Relaxed structures from a DFT study of a Si dangling bond (backed by two O and one Si) near the interface of SiO2 on Si(110)

They can include metastable forms and reference structures, such as a clean host or a free molecule. Learned potentials proposed many of the starting structures, and made any amorphous part.

A reaction's end (H8NO73Si152, net moment 1 μB), relaxed in r2SCAN:
234
Lattice="10.8886 0 0 0 11.5491 0 -0.1241 0.8352 31.0585" pbc="T T T"
Si 1.527 4.091 0.532
Si 1.508 0.311 0.614
Si 7.936 2.152 0.619
Si 7.967 6.075 0.634
Si 2.872 6.04 0.677
Si 1.442 7.892 0.672
Si 2.731 9.862 0.702
Si 6.639 0.202 0.831
Si 2.916 2.196 0.764
Si 6.681 4.125 0.845
Si 8.079 9.917 0.811
Si 6.693 8.028 0.856
Si 9.511 2.19 2.431
Si 0.038 4.106 2.435
Si 9.528 6.03 2.446
Si 0.022 0.289 2.494
Si 0.004 7.948 2.552
Si 9.552 9.898 2.623
Si 4.079 6.03 2.696
Si 4.003 9.875 2.689
Si 5.357 0.24 2.761
Si 4.061 2.197 2.787
Si 5.411 4.109 2.781
Si 5.39 7.983 2.774
Si 1.304 0.27 4.506
Si 8.195 2.183 4.452
Si 1.297 4.114 4.476
Si 8.199 6.029 4.456
Si 1.31 7.951 4.53
Si 6.827 0.259 4.576
Si 2.647 2.193 4.618
Si 6.845 4.108 4.598
Si 2.665 6.03 4.557
Si 6.838 7.957 4.597
Si 2.647 9.885 4.578
Si 8.19 9.887 4.557
Si 9.509 2.181 6.424
Si 10.86 4.111 6.429
Si 9.507 6.035 6.428
Si -0.023 0.26 6.453
Si 5.436 0.262 6.479
Si 4.069 2.188 6.493
Si 5.445 4.107 6.493
Si 4.069 6.026 6.46
Si -0.022 7.953 6.469
Si 5.436 7.953 6.491
Si 4.068 9.883 6.468
Si 9.517 9.882 6.49
Si 1.356 0.256 8.373
Si 6.785 0.257 8.405
Si 2.713 2.185 8.408
Si 8.149 2.181 8.365
Si 1.347 4.105 8.36
Si 6.789 4.106 8.417
Si 2.716 6.027 8.388
Si 8.145 6.033 8.362
Si 1.358 7.953 8.384
Si 6.782 7.954 8.421
Si 2.719 9.88 8.402
Si 8.143 9.879 8.401
Si 4.066 2.183 10.333
Si 9.515 2.177 10.294
Si -0.014 4.105 10.289
Si 5.434 4.104 10.341
Si 4.07 6.026 10.318
Si 9.519 6.032 10.28
Si -0.004 7.954 10.311
Si 4.071 9.876 10.338
Si 9.519 9.876 10.31
Si -0.009 11.801 10.298
Si 5.425 11.806 10.326
Si 5.431 7.952 10.351
Si 2.696 2.181 12.244
Si 8.158 2.173 12.232
Si 1.337 4.107 12.226
Si 2.708 6.026 12.234
Si 8.167 6.029 12.21
Si 1.348 7.953 12.249
Si 8.159 9.879 12.232
Si 1.349 11.794 12.227
Si 6.795 11.798 12.236
Si 6.804 4.107 12.257
Si 6.802 7.95 12.273
Si 2.716 9.874 12.269
Si 4.092 2.185 14.137
Si 9.511 6.034 14.137
Si 9.528 2.162 14.154
Si -0.025 4.095 14.153
Si 5.447 4.1 14.186
Si 4.078 6.032 14.151
Si 5.438 7.946 14.209
Si -0.023 7.963 14.171
Si 4.085 9.866 14.202
Si 9.506 9.876 14.16
Si 0 11.793 14.154
Si 5.428 11.808 14.152
Si 1.393 4.081 16.034
Si 8.106 6.008 16.022
Si 2.653 6.055 16.016
Si 8.079 9.868 16.038
Si 1.45 11.819 16.015
Si 8.232 2.135 16.108
Si 2.799 2.195 16.082
Si 6.802 4.055 16.12
Si 1.298 7.982 16.121
Si 6.789 11.821 16.064
Si 6.726 7.941 16.192
Si 2.741 9.856 16.151
Si 3.96 6.037 17.934
Si 9.514 5.966 17.871
Si 9.435 9.957 17.915
Si 0.098 11.698 17.891
Si 4.131 2.212 18.044
Si 0.124 4.125 17.986
Si 5.394 4.202 18.037
Si 10.744 7.971 18.006
Si 5.459 11.826 18.001
Si 9.458 2.358 18.166
Si 5.302 7.935 18.151
Si 4.039 9.974 18.154
O 8.177 3.123 18.903
H 3.208 2.168 19.218
O 8.529 5.772 19.206
H 9.695 1.363 19.284
O 3.055 5.993 19.309
O 8.56 10.234 19.297
O 0.937 11.532 19.295
O 1.026 4.297 19.368
O 6.402 11.768 19.356
O 6.167 4.524 19.479
O 6.097 7.659 19.589
O 3.208 10.264 19.563
Si 7.762 4.431 19.733
Si 1.912 5.343 20.238
Si 7.43 10.903 20.239
Si 0.336 7.939 20.292
Si 1.828 10.65 20.331
H 9.027 7.34 20.613
O 1.008 6.554 20.808
O 1.128 9.265 20.772
H 9.25 8.95 20.879
N 9.666 8.036 20.98
Si 6.142 8.184 21.113
O 6.715 9.699 21.053
O 8.203 4.232 21.253
O 8.085 11.901 21.326
O 2.552 4.564 21.484
O 1.966 11.503 21.683
O 4.671 8.216 21.799
O 7.05 7.22 22.075
O 3.09 2.124 22.372
O 4.973 3.973 22.397
Si 3.374 3.705 22.546
Si 8.706 4.578 22.738
Si 7.693 0.804 22.832
O 6.621 2.002 22.828
Si 2.092 0.981 22.925
O 9.224 6.104 22.881
O 9.924 3.619 23.148
Si 8.186 7.298 23.261
O 0.705 1.653 23.42
Si 6.089 3.396 23.431
Si 4.468 8.317 23.405
O 8.44 8.9 23.479
O 9.03 1.191 23.628
O 6.97 11.137 23.575
O 7.378 4.347 23.651
O 3.22 9.262 23.755
Si 10.202 2.244 23.958
O 4.128 6.843 24.006
O 2.941 4.059 24.075
O 5.834 8.891 24.066
Si 7.228 9.7 24.231
O 2.706 11.761 24.215
H 0.375 9.206 24.569
O 0.796 10.068 24.58
Si 2.394 10.254 24.734
O 7.851 6.884 24.826
O 5.338 3.252 24.868
Si 3.892 3.794 25.37
Si 3.616 6.691 25.542
O 10.138 2.555 25.554
O 2.013 6.957 25.634
O 7.598 9.939 25.785
O 10.301 7.168 25.922
O 9.082 4.895 26.114
O 4.006 5.229 26.122
Si 8.817 6.491 26.066
H 6.69 0.726 26.319
O 3.241 2.676 26.318
O 2.86 10.017 26.274
O 4.374 7.846 26.368
Si 9.47 3.449 26.728
Si 0.819 7.031 26.719
Si 6.768 10.899 26.808
O 5.297 10.291 26.967
Si 4.067 9.278 27.061
O 8.134 2.804 27.392
O 8.135 7.038 27.423
O 1.362 1.293 27.586
Si 2.639 2.263 27.745
O 0.898 5.746 27.669
O 1.032 8.295 27.69
O 10.478 3.585 27.993
O 7.469 10.855 28.265
O 9.856 12.012 28.356
O 2.173 3.609 28.524
O 9.69 9.408 28.498
O 3.735 1.464 28.633
Si 0.796 4.455 28.611
O 3.853 8.897 28.625
O 7.366 4.947 28.701
O 5.931 2.82 28.842
Si 7.451 3.349 28.76
Si 7.413 6.547 28.774
Si 0.532 12.11 28.759
O 5.905 7.141 28.856
Si 0.364 9.166 28.857
O 1.111 10.604 28.932
Si 8.933 10.785 28.895
Si 4.757 7.992 29.626
Si 4.81 2.04 29.693
O 8.303 2.908 30.081
O 8.293 6.974 30.082
O 0.664 1.323 30.185
O 0.553 4.866 30.158
O 0.478 8.491 30.319
O 3.761 6.99 30.425
O 5.535 0.875 30.548
O 8.872 10.859 30.504
O 5.514 8.989 30.646
H 3.546 10.697 30.617
O 4.019 3.023 30.707
H 5.593 5.023 30.776

A reaction's end (H8NO73Si152, net moment 1 μB), relaxed in r2SCAN:
234
Lattice="10.8886 0 0 0 11.5491 0 -0.1241 0.8352 31.0585" pbc="T T T"
Si 1.482 0.29 0.62
Si 7.905 2.13 0.635
Si 1.499 4.072 0.552
Si 2.844 6.018 0.691
Si 7.935 6.053 0.668
Si 1.417 7.871 0.664
Si 2.705 9.841 0.705
Si 6.603 0.182 0.834
Si 2.883 2.175 0.777
Si 8.049 9.902 0.818
Si 6.65 4.103 0.858
Si 6.667 8.01 0.87
Si 9.484 2.171 2.435
Si 0.008 4.087 2.444
Si -0.006 0.27 2.495
Si 9.503 6.013 2.461
Si 10.864 7.932 2.544
Si 9.523 9.882 2.626
Si 4.051 6.015 2.703
Si 3.972 9.857 2.694
Si 5.326 0.221 2.765
Si 4.032 2.178 2.794
Si 5.377 4.09 2.788
Si 5.361 7.969 2.783
Si 1.278 0.256 4.506
Si 8.168 2.169 4.45
Si 1.273 4.101 4.476
Si 8.17 6.017 4.464
Si 1.282 7.939 4.522
Si 6.802 0.245 4.574
Si 2.619 2.179 4.622
Si 6.82 4.095 4.596
Si 2.636 6.019 4.56
Si 6.813 7.946 4.602
Si 2.618 9.871 4.58
Si 8.165 9.873 4.56
Si 9.489 2.176 6.413
Si 10.836 4.105 6.425
Si 9.486 6.03 6.427
Si 5.412 0.256 6.476
Si 10.842 0.253 6.454
Si 4.049 2.185 6.49
Si 5.421 4.103 6.488
Si 4.049 6.024 6.455
Si 5.413 7.949 6.495
Si 10.842 7.946 6.463
Si 4.046 9.879 6.465
Si 9.496 9.877 6.489
Si 8.129 2.185 8.346
Si 1.333 4.113 8.344
Si 1.341 0.261 8.367
Si 6.77 0.262 8.392
Si 2.694 2.188 8.403
Si 6.774 4.112 8.4
Si 2.699 6.033 8.379
Si 8.126 6.038 8.359
Si 1.343 7.96 8.371
Si 6.767 7.963 8.417
Si 2.702 9.885 8.399
Si 8.127 9.885 8.4
Si 4.06 2.197 10.317
Si 9.512 2.194 10.258
Si -0.028 4.122 10.266
Si 5.417 4.119 10.317
Si 4.068 6.049 10.297
Si 9.509 6.054 10.269
Si -0.015 7.971 10.296
Si 5.422 7.972 10.347
Si 4.066 9.895 10.324
Si 9.518 9.895 10.296
Si -0.018 11.816 10.292
Si 5.417 11.819 10.312
Si 2.693 2.208 12.226
Si 8.157 2.203 12.182
Si 1.344 4.144 12.184
Si 6.802 4.136 12.215
Si 2.712 6.061 12.212
Si 8.157 6.063 12.2
Si 1.351 7.987 12.217
Si 8.169 9.905 12.222
Si 1.346 11.826 12.22
Si 6.803 11.825 12.21
Si 6.799 7.996 12.264
Si 2.713 9.906 12.255
Si 4.098 2.21 14.11
Si 9.55 2.217 14.075
Si -0.004 4.147 14.106
Si 5.436 4.138 14.128
Si 4.116 6.094 14.103
Si 9.526 6.082 14.11
Si -0.008 7.999 14.141
Si 5.445 11.849 14.126
Si 5.441 8.02 14.204
Si 4.069 9.935 14.202
Si 9.524 9.92 14.153
Si 0.002 11.841 14.154
Si 1.496 4.137 15.923
Si 8.245 2.235 16.007
Si 6.822 4.127 16.024
Si 2.752 6.093 15.998
Si 8.107 6.085 15.988
Si 8.102 9.939 16.036
Si 6.816 11.894 16.029
Si 2.814 2.2 16.061
Si 1.362 8.011 16.063
Si 1.353 11.89 16.089
Si 6.734 8.02 16.191
Si 2.71 9.948 16.154
Si 0.216 4.212 17.821
Si 9.553 5.963 17.794
Si 9.656 2.379 17.906
Si 4.067 6.011 17.925
Si 10.727 8.012 17.871
Si 9.456 10.028 17.919
Si 4.168 2.228 18.004
Si 5.506 4.155 17.973
Si 5.494 11.834 17.962
Si -0.011 11.883 18.028
Si 5.303 7.971 18.143
Si 4.033 10.021 18.13
O 8.642 2.834 19.14
H 3.277 2.233 19.205
O 8.711 5.599 19.201
O 1.036 4.338 19.273
O 3.16 5.931 19.31
O 6.467 11.715 19.305
O 6.433 4.244 19.352
O 8.577 10.077 19.366
O 0.895 11.672 19.399
O 3.2 10.375 19.539
O 6.068 7.673 19.612
Si 8.005 4.21 19.707
Si 0.512 7.958 20.065
Si 1.955 5.318 20.17
Si 7.439 10.856 20.24
Si 1.83 10.735 20.325
H 9.179 8.762 20.409
O 1.085 6.593 20.71
O 1.139 9.301 20.685
H 9.264 7.15 20.852
N 9.753 8.046 20.884
Si 6.058 8.198 21.131
O 6.706 9.686 21.099
O 8.274 4.171 21.281
O 8.105 11.875 21.303
O 2.491 4.534 21.462
O 4.582 8.291 21.801
O 1.955 11.466 21.75
H 9.854 8.335 21.857
O 6.899 7.191 22.124
O 3.085 2.11 22.367
O 4.941 3.98 22.359
Si 3.344 3.698 22.522
Si 7.698 0.826 22.788
O 6.591 1.995 22.771
Si 8.697 4.583 22.759
O 9.102 6.165 22.86
Si 2.076 0.992 22.95
O 9.955 3.726 23.26
O 0.695 1.697 23.42
Si 6.055 3.385 23.388
Si 7.964 7.222 23.366
Si 4.396 8.363 23.414
O 8.362 8.806 23.493
O 9.02 1.282 23.566
O 7.342 4.342 23.626
O 7.02 11.149 23.561
O 3.16 9.301 23.8
Si 10.202 2.291 23.981
O 2.913 4.059 24.05
O 4.076 6.875 23.988
O 5.784 8.929 24.056
Si 7.194 9.712 24.226
O 2.668 11.791 24.261
O 0.748 10.108 24.64
O 5.303 3.23 24.821
Si 2.349 10.293 24.797
O 7.718 6.799 24.915
H 0.278 9.382 25.056
Si 3.866 3.783 25.345
Si 3.567 6.684 25.525
O 10.114 2.521 25.585
O 1.958 6.91 25.62
O 7.574 9.931 25.776
O 10.239 7.134 25.9
O 9.044 4.854 26.137
O 3.995 5.225 26.081
Si 8.768 6.445 26.117
O 3.216 2.674 26.299
O 2.825 10.033 26.325
H 6.641 12.251 26.309
O 4.31 7.842 26.357
Si 0.762 6.999 26.706
Si 9.438 3.41 26.762
Si 6.739 10.882 26.816
O 5.28 10.25 26.972
Si 4.032 9.261 27.087
O 8.099 2.765 27.411
O 8.129 7.025 27.47
O 1.339 1.288 27.573
O 0.974 8.293 27.637
Si 2.616 2.26 27.733
O 0.824 5.734 27.675
O 10.446 3.556 28.019
O 7.452 10.852 28.26
O 9.838 12 28.353
O 2.149 3.614 28.496
O 9.664 9.401 28.494
O 3.711 1.459 28.615
Si 0.764 4.44 28.625
O 3.823 8.864 28.64
O 7.351 4.924 28.696
O 5.893 2.815 28.844
Si 7.417 3.325 28.778
Si 7.384 6.52 28.812
Si 0.34 9.152 28.842
Si 0.518 12.097 28.753
O 5.874 7.111 28.859
O 1.093 10.586 28.899
Si 8.913 10.78 28.904
Si 4.731 7.959 29.645
Si 4.774 2.029 29.697
O 8.27 2.882 30.092
O 8.263 6.948 30.111
O 0.657 1.303 30.176
O 0.532 4.848 30.167
O 0.479 8.463 30.289
O 3.733 6.956 30.432
O 5.503 0.863 30.543
O 8.845 10.849 30.507
O 5.494 8.961 30.65
H 3.517 10.682 30.616
O 3.973 3.008 30.7
H 5.578 5.004 30.774

A reaction's end (H8NO73Si152, net moment 1 μB), relaxed in r2SCAN:
234
Lattice="10.8886 0 0 0 11.5491 0 -0.1241 0.8352 31.0585" pbc="T T T"
Si 1.526 4.112 0.536
Si 1.501 0.322 0.617
Si 7.931 2.164 0.628
Si 7.968 6.089 0.635
Si 2.874 6.056 0.683
Si 1.441 7.905 0.677
Si 2.728 9.877 0.702
Si 6.633 0.215 0.835
Si 2.906 2.209 0.762
Si 6.68 4.14 0.846
Si 8.074 9.931 0.817
Si 6.694 8.04 0.86
Si 9.512 2.21 2.43
Si 0.038 4.126 2.436
Si 9.528 6.05 2.447
Si 0.021 0.308 2.498
Si 0.003 7.968 2.555
Si 9.551 9.918 2.625
Si 4.08 6.05 2.699
Si 4.001 9.893 2.688
Si 5.351 0.26 2.763
Si 4.056 2.217 2.784
Si 5.408 4.128 2.78
Si 5.39 8.002 2.777
Si 8.195 2.206 4.447
Si 1.306 0.293 4.506
Si 1.298 4.138 4.473
Si 8.199 6.052 4.454
Si 1.31 7.975 4.53
Si 6.827 0.282 4.573
Si 2.647 2.217 4.616
Si 6.846 4.131 4.593
Si 2.664 6.054 4.557
Si 6.84 7.981 4.597
Si 2.648 9.908 4.576
Si 8.191 9.911 4.557
Si 9.512 2.208 6.414
Si 10.862 4.138 6.424
Si 9.509 6.062 6.423
Si -0.021 0.287 6.452
Si 5.438 0.29 6.476
Si 4.071 2.216 6.489
Si 5.446 4.135 6.485
Si 4.072 6.055 6.456
Si -0.021 7.981 6.467
Si 5.438 7.982 6.488
Si 4.07 9.911 6.463
Si 9.519 9.91 6.488
Si 8.151 2.213 8.349
Si 1.361 0.287 8.371
Si 6.789 0.289 8.4
Si 2.716 2.216 8.403
Si 1.352 4.139 8.35
Si 6.793 4.138 8.404
Si 2.721 6.06 8.381
Si 8.147 6.066 8.356
Si 1.362 7.985 8.379
Si 6.785 7.987 8.417
Si 2.723 9.911 8.397
Si 8.146 9.911 8.399
Si -0.005 0.288 10.294
Si 5.433 0.291 10.323
Si 4.073 2.216 10.325
Si 9.524 2.215 10.268
Si -0.009 4.146 10.276
Si 5.436 4.14 10.324
Si 4.077 6.065 10.309
Si 9.52 6.072 10.274
Si 0.001 7.991 10.304
Si 5.436 7.991 10.347
Si 4.075 9.913 10.332
Si 9.525 9.912 10.306
Si 2.698 2.217 12.231
Si 8.167 2.216 12.194
Si 6.812 4.146 12.231
Si 1.349 4.152 12.206
Si 2.718 6.072 12.225
Si 8.168 6.076 12.206
Si 1.354 7.995 12.241
Si 8.175 9.916 12.233
Si 1.348 11.835 12.227
Si 6.811 11.837 12.229
Si 6.805 8.002 12.271
Si 2.716 9.92 12.261
Si 4.086 2.214 14.127
Si 9.541 2.213 14.101
Si -0.01 4.146 14.128
Si 5.436 4.136 14.14
Si 4.109 6.089 14.127
Si 9.517 6.076 14.131
Si 5.448 11.856 14.148
Si 0.002 7.994 14.173
Si 5.439 8.022 14.205
Si 4.074 9.938 14.2
Si 9.522 9.91 14.166
Si -0.002 11.835 14.157
Si 8.232 2.22 16.035
Si 6.801 4.106 16.05
Si 1.445 4.151 15.98
Si 2.746 6.083 16.025
Si 8.078 6.069 15.992
Si 2.772 2.21 16.062
Si 1.366 8.004 16.102
Si 8.112 9.921 16.058
Si 1.363 11.875 16.084
Si 6.81 11.87 16.067
Si 6.725 8.008 16.191
Si 2.719 9.935 16.152
Si 9.653 2.367 17.938
Si 0.146 4.285 17.885
Si 9.393 6.038 17.901
Si 9.473 10.039 17.946
Si 4.117 2.198 18.001
Si 5.476 4.105 18.003
Si 4.062 5.99 17.965
Si 10.792 8.039 17.968
Si 5.462 11.819 18
Si 0.014 11.888 18.021
Si 5.31 7.946 18.158
Si 4.017 9.983 18.156
H 8.854 7.512 18.278
H 3.224 2.213 19.199
O 8.612 2.674 19.187
O 1 4.385 19.306
O 8.667 5.398 19.257
O 3.137 5.938 19.325
O 8.568 10.216 19.331
O 6.389 4.081 19.384
O 0.913 11.675 19.389
O 6.402 11.755 19.356
O 3.15 10.293 19.54
O 6.105 7.656 19.596
Si 7.957 4.038 19.776
Si 1.933 5.354 20.218
Si 0.326 7.944 20.271
Si 1.791 10.697 20.342
Si 7.429 10.902 20.255
H 9.1 7.128 20.69
H 9.125 8.776 20.707
O 1.04 9.319 20.723
O 1.086 6.608 20.785
N 9.649 7.943 20.937
Si 6.132 8.183 21.121
O 6.711 9.696 21.066
O 8.07 11.909 21.34
O 8.195 4.01 21.35
O 2.512 4.529 21.467
O 1.987 11.464 21.738
O 4.656 8.226 21.798
O 7.017 7.204 22.084
O 3.069 2.116 22.394
O 4.949 3.965 22.404
Si 3.346 3.7 22.547
Si 7.674 0.799 22.848
Si 8.69 4.509 22.792
O 9.17 6.054 22.842
O 6.565 1.963 22.861
Si 2.087 0.966 22.96
O 9.952 3.637 23.26
Si 8.157 7.256 23.263
O 0.69 1.621 23.45
Si 6.054 3.372 23.447
Si 4.461 8.318 23.408
O 8.439 8.853 23.483
O 9.003 1.216 23.643
O 6.99 11.108 23.588
O 7.354 4.303 23.7
O 3.223 9.268 23.771
Si 10.202 2.225 24.009
O 4.115 6.843 24.005
O 2.907 4.072 24.071
O 5.835 8.873 24.067
Si 7.237 9.669 24.236
O 2.709 11.764 24.257
H 0.376 9.203 24.541
O 0.793 10.066 24.59
O 7.844 6.837 24.829
Si 2.391 10.252 24.754
O 5.289 3.237 24.876
Si 3.85 3.798 25.371
Si 3.604 6.695 25.541
O 10.142 2.504 25.611
O 2.003 6.973 25.631
O 7.603 9.902 25.793
O 10.293 7.154 25.918
O 9.093 4.871 26.126
O 3.979 5.232 26.122
Si 8.816 6.466 26.07
O 3.189 2.689 26.32
O 2.845 10.006 26.295
H 6.716 12.253 26.3
O 4.37 7.842 26.372
Si 0.809 7.026 26.718
Si 9.469 3.429 26.757
Si 6.772 10.88 26.8
O 5.293 10.291 26.948
Si 4.066 9.275 27.064
O 8.122 2.796 27.41
O 8.136 7.026 27.422
O 1.349 1.289 27.599
O 0.898 5.727 27.65
O 1.013 8.279 27.705
Si 2.621 2.264 27.756
O 10.464 3.581 28.029
O 7.457 10.843 28.266
O 9.843 12.006 28.357
O 9.676 9.401 28.508
O 3.731 1.47 28.631
O 2.16 3.603 28.551
Si 0.789 4.459 28.623
O 3.859 8.903 28.629
O 7.365 4.95 28.715
O 5.92 2.832 28.848
Si 7.442 3.352 28.772
Si 7.414 6.549 28.779
Si 0.517 12.104 28.768
O 5.909 7.148 28.861
Si 0.35 9.16 28.866
O 1.097 10.598 28.937
Si 8.919 10.781 28.899
Si 4.761 7.999 29.632
Si 4.801 2.047 29.696
O 8.295 2.909 30.091
O 8.296 6.984 30.083
O 0.645 1.319 30.193
O 0.551 4.899 30.162
O 0.468 8.493 30.332
O 3.764 7 30.431
O 8.861 10.867 30.507
O 5.53 0.886 30.552
O 5.517 9 30.649
H 3.541 10.713 30.614
O 4.011 3.031 30.708
H 5.592 5.036 30.776

A reaction's end (H8NO73Si152, net moment 1 μB), relaxed in r2SCAN:
234
Lattice="10.8886 0 0 0 11.5491 0 -0.1241 0.8352 31.0585" pbc="T T T"
Si 1.532 4.092 0.528
Si 1.515 0.31 0.607
Si 7.938 2.15 0.618
Si 7.972 6.072 0.635
Si 2.872 6.041 0.682
Si 1.442 7.893 0.67
Si 2.734 9.861 0.698
Si 6.638 0.201 0.83
Si 2.92 2.195 0.756
Si 6.683 4.124 0.841
Si 8.084 9.923 0.805
Si 6.706 8.028 0.857
Si 9.512 2.192 2.425
Si 0.04 4.106 2.427
Si 9.531 6.031 2.443
Si 0.025 0.291 2.486
Si 0.004 7.95 2.548
Si 9.554 9.902 2.618
Si 4.08 6.036 2.696
Si 4.003 9.877 2.685
Si 5.353 0.244 2.756
Si 4.059 2.202 2.781
Si 5.408 4.113 2.774
Si 5.394 7.988 2.77
Si 8.192 2.188 4.44
Si 8.196 6.034 4.449
Si 1.302 0.274 4.499
Si 1.296 4.119 4.466
Si 1.307 7.956 4.526
Si 6.825 0.263 4.567
Si 2.644 2.199 4.61
Si 6.843 4.113 4.589
Si 2.662 6.036 4.553
Si 6.837 7.963 4.594
Si 2.644 9.889 4.571
Si 8.189 9.893 4.551
Si 10.861 0.267 6.447
Si 9.505 2.188 6.408
Si 10.855 4.119 6.416
Si 9.502 6.042 6.419
Si 5.431 0.268 6.467
Si 4.064 2.195 6.484
Si 5.439 4.114 6.481
Si 4.065 6.035 6.455
Si 5.432 7.962 6.485
Si 10.86 7.96 6.463
Si 4.062 9.89 6.461
Si 9.512 9.889 6.485
Si 8.141 2.19 8.341
Si 1.341 4.117 8.345
Si 1.348 0.265 8.37
Si 6.779 0.266 8.389
Si 2.704 2.193 8.397
Si 6.782 4.115 8.404
Si 2.709 6.038 8.379
Si 8.136 6.043 8.351
Si 1.349 7.962 8.378
Si 6.775 7.965 8.415
Si 2.71 9.888 8.393
Si 8.138 9.889 8.396
Si 4.056 2.19 10.319
Si 9.507 2.188 10.263
Si -0.025 4.12 10.268
Si 5.418 4.115 10.323
Si 4.063 6.042 10.308
Si 9.503 6.045 10.271
Si -0.014 7.963 10.305
Si 5.422 7.968 10.343
Si 4.059 9.888 10.328
Si 9.512 9.885 10.308
Si -0.019 11.812 10.296
Si 5.417 11.814 10.306
Si 2.681 2.191 12.227
Si 8.14 2.187 12.185
Si 1.334 4.127 12.196
Si 6.785 4.118 12.236
Si 2.703 6.045 12.226
Si 8.142 6.045 12.197
Si 1.336 7.966 12.245
Si 8.158 9.887 12.236
Si 1.332 11.806 12.233
Si 6.788 11.802 12.212
Si 6.785 7.975 12.271
Si 2.7 9.889 12.258
Si 4.071 2.178 14.119
Si 9.526 2.188 14.08
Si -0.026 4.121 14.114
Si 9.493 6.05 14.116
Si 4.081 6.061 14.139
Si 5.416 11.812 14.121
Si 5.416 4.107 14.158
Si -0.027 7.962 14.175
Si 5.42 7.984 14.21
Si 4.035 9.891 14.211
Si 9.498 9.88 14.176
Si -0.026 11.807 14.163
Si 8.225 2.194 16.011
Si 1.45 4.104 15.951
Si 8.084 6.045 15.998
Si 2.709 6.062 16.037
Si 6.802 11.852 16.009
Si 2.761 2.165 16.053
Si 6.793 4.086 16.068
Si 2.638 9.875 16.145
Si 8.082 9.895 16.069
Si 1.323 11.842 16.104
Si 1.267 7.95 16.151
Si 6.707 7.977 16.197
Si 9.497 5.927 17.838
Si 9.642 2.311 17.92
Si 0.173 4.181 17.861
Si 5.432 11.784 17.899
Si 4.113 2.173 17.988
Si 5.458 4.095 18.025
Si 4.031 5.973 17.976
Si 10.653 7.963 18.035
Si 9.404 9.976 17.993
Si 3.985 9.971 18.09
Si -0.032 11.805 18.051
Si 5.273 7.939 18.156
O 8.569 2.735 19.102
O 8.568 5.489 19.138
H 3.219 2.148 19.186
O 6.354 11.624 19.242
O 1.01 4.303 19.295
O 3.096 5.925 19.331
O 6.359 4.104 19.419
O 8.554 10.17 19.401
O 0.851 11.559 19.43
O 3.206 10.376 19.502
O 6.056 7.71 19.607
Si 7.95 4.103 19.717
Si 1.908 5.294 20.216
Si 7.375 10.897 20.244
Si 0.355 7.921 20.302
Si 1.849 10.659 20.346
O 1.277 9.191 20.725
O 1.033 6.526 20.8
Si 6.078 8.223 21.137
O 6.684 9.724 21.126
O 7.87 12.086 21.207
O 8.338 4.058 21.263
O 2.499 4.479 21.464
H 10.357 11.357 21.687
O 2.02 11.464 21.73
O 4.594 8.297 21.803
H 9.733 9.856 21.765
O 6.906 7.206 22.113
N 9.903 10.696 22.303
O 3.12 2.107 22.425
O 4.955 4.019 22.396
Si 3.368 3.7 22.552
Si 8.761 4.598 22.708
O 9.148 6.18 22.738
Si 7.673 0.87 22.775
Si 2.087 0.985 22.946
O 6.497 1.983 22.876
H 10.564 10.444 23.03
O 10.059 3.819 23.258
Si 8.042 7.232 23.287
O 0.67 1.668 23.354
Si 6.083 3.428 23.421
Si 4.433 8.379 23.416
O 8.947 1.491 23.521
O 8.387 8.802 23.496
O 7.409 4.349 23.584
O 7.076 11.167 23.568
O 3.184 9.305 23.815
Si 10.222 2.355 23.941
O 4.116 6.893 24.009
O 2.929 4.08 24.075
O 5.805 8.968 24.055
Si 7.239 9.721 24.206
O 2.614 11.783 24.283
O 0.762 10.033 24.707
O 7.8 6.77 24.842
Si 2.363 10.275 24.816
O 5.356 3.361 24.878
H 0.356 9.195 24.946
Si 3.888 3.838 25.371
Si 3.593 6.728 25.538
O 10.176 2.542 25.561
O 1.988 6.993 25.622
O 7.597 9.93 25.772
O 10.277 7.159 25.91
O 9.102 4.87 26.144
O 3.962 5.27 26.131
Si 8.804 6.455 26.076
H 6.681 0.72 26.279
O 3.263 2.696 26.311
O 2.853 10.052 26.345
O 4.356 7.873 26.374
Si 9.492 3.418 26.741
Si 0.797 7.017 26.711
Si 6.774 10.902 26.79
O 5.309 10.292 26.991
Si 4.072 9.293 27.094
O 8.15 2.778 27.398
O 8.133 7.03 27.425
O 1.386 1.287 27.573
O 0.89 5.718 27.638
Si 2.659 2.265 27.733
O 1.001 8.275 27.692
O 10.493 3.553 28.011
O 7.482 10.888 28.245
O 9.876 12.018 28.343
O 2.188 3.605 28.521
O 9.681 9.417 28.5
O 3.751 1.461 28.62
Si 0.808 4.443 28.607
O 3.855 8.892 28.649
O 7.38 4.935 28.696
Si 0.552 12.106 28.746
O 5.942 2.815 28.841
Si 7.464 3.336 28.759
Si 7.414 6.534 28.778
O 5.905 7.126 28.859
Si 0.353 9.163 28.859
O 1.115 10.594 28.919
Si 8.938 10.805 28.887
Si 4.765 7.98 29.637
Si 4.819 2.035 29.688
O 8.312 2.9 30.084
O 0.568 4.877 30.147
O 8.296 6.966 30.082
O 0.684 1.318 30.172
O 0.47 8.493 30.321
O 3.771 6.98 30.436
O 5.539 0.87 30.545
O 8.87 10.885 30.495
O 5.528 8.982 30.647
H 3.55 10.695 30.613
O 4.024 3.018 30.7
H 5.601 5.022 30.767
